Relaxed surfaces of BaTiO3 (Amm2)

Miller indices refer to the conventional cell with roughly a = 4.0 Å, b = 5.7 Å, c = 5.8 Å. A slab's termination, or an adsorbate's site, needn't be the most stable one. Unless it was free, the lattice is the bulk crystal's, which may come from another functional.

A (010) slab (6 Ba, 18 O and 6 Ti atoms), relaxed in r2SCAN+rVV10:
30
Lattice="3.9611 0 0 0 5.7031 0 0 0 32.7792" pbc="T T F"
O 1.981 4.281 8.129
Ba 0 5.674 9.188
O 0 2.668 9.286
Ti 1.981 3.055 9.358
O 1.981 1.243 10.647
O 1.981 4.165 10.786
Ti 1.981 0.084 12.098
O 0 5.615 12.102
Ba 0 2.83 12.155
O 1.981 1.336 13.483
O 1.981 4.179 13.602
O 0 2.76 14.976
Ti 1.981 2.935 14.98
Ba 0 5.702 14.956
O 1.981 1.317 16.405
O 1.981 4.168 16.374
Ti 1.981 0.083 17.799
Ba 0 2.85 17.823
O 0 5.612 17.803
O 1.981 1.327 19.178
O 1.981 4.188 19.296
Ba 0 5.682 20.624
O 0 2.764 20.677
Ti 1.981 2.935 20.681
O 1.981 1.313 21.993
O 1.981 4.095 22.132
Ti 1.981 0.203 23.421
O 0 5.52 23.494
Ba 0 2.822 23.591
O 1.981 1.429 24.65

A (100) slab (4 Ba, 12 O and 4 Ti atoms), relaxed in r2SCAN+rVV10 with the first 10 atoms held:
20
Lattice="4.0246 0 0 -0.0161 4.0246 0 0 0 29.6638" pbc="T T F"
Ba 0 0 11.861
O 1.943 2.073 11.861
O 1.961 0.094 13.842
Ti 2.061 1.956 13.842
O 3.922 2.063 13.842
Ba 0 0 15.822
O 1.943 2.073 15.822
O 1.961 0.094 17.803
Ti 2.061 1.956 17.803
O 3.922 2.063 17.803
O 1.946 2.07 7.93
Ba -0.012 4.021 7.979
O 1.966 0.073 9.839
Ti 2.041 1.976 9.824
O 3.943 2.058 9.839
O 1.942 2.074 19.795
Ba 4.018 0.007 19.875
Ti 2.069 1.948 21.665
O 1.924 0.147 21.777
O 3.869 2.1 21.777

A (100) slab (6 Ba, 18 O and 6 Ti atoms), relaxed in r2SCAN+rVV10 with the first 10 atoms held:
30
Lattice="4.0246 0 0 -0.0161 4.0246 0 0 0 37.586" pbc="T T F"
Ba 0 0 15.822
O 1.943 2.073 15.822
O 1.961 0.094 17.803
Ti 2.061 1.956 17.803
O 3.922 2.063 17.803
Ba 0 0 19.783
O 1.943 2.073 19.783
O 1.961 0.094 21.764
Ti 2.061 1.956 21.764
O 3.922 2.063 21.764
O 1.944 2.072 7.937
Ba -0.014 4.022 7.989
O 1.966 0.073 9.845
Ti 2.041 1.976 9.827
O 3.943 2.059 9.845
Ba 4.022 0.002 11.881
O 1.946 2.07 11.863
O 1.959 0.093 13.837
Ti 2.06 1.957 13.834
O 3.924 2.065 13.837
O 1.943 2.074 23.746
Ba -0.015 4.024 23.756
O 1.953 0.103 25.727
Ti 2.069 1.948 25.709
O 3.913 2.072 25.727
O 1.938 2.078 27.713
Ba 4.015 0.009 27.8
Ti 2.062 1.955 29.582
O 1.916 0.153 29.697
O 3.863 2.108 29.697
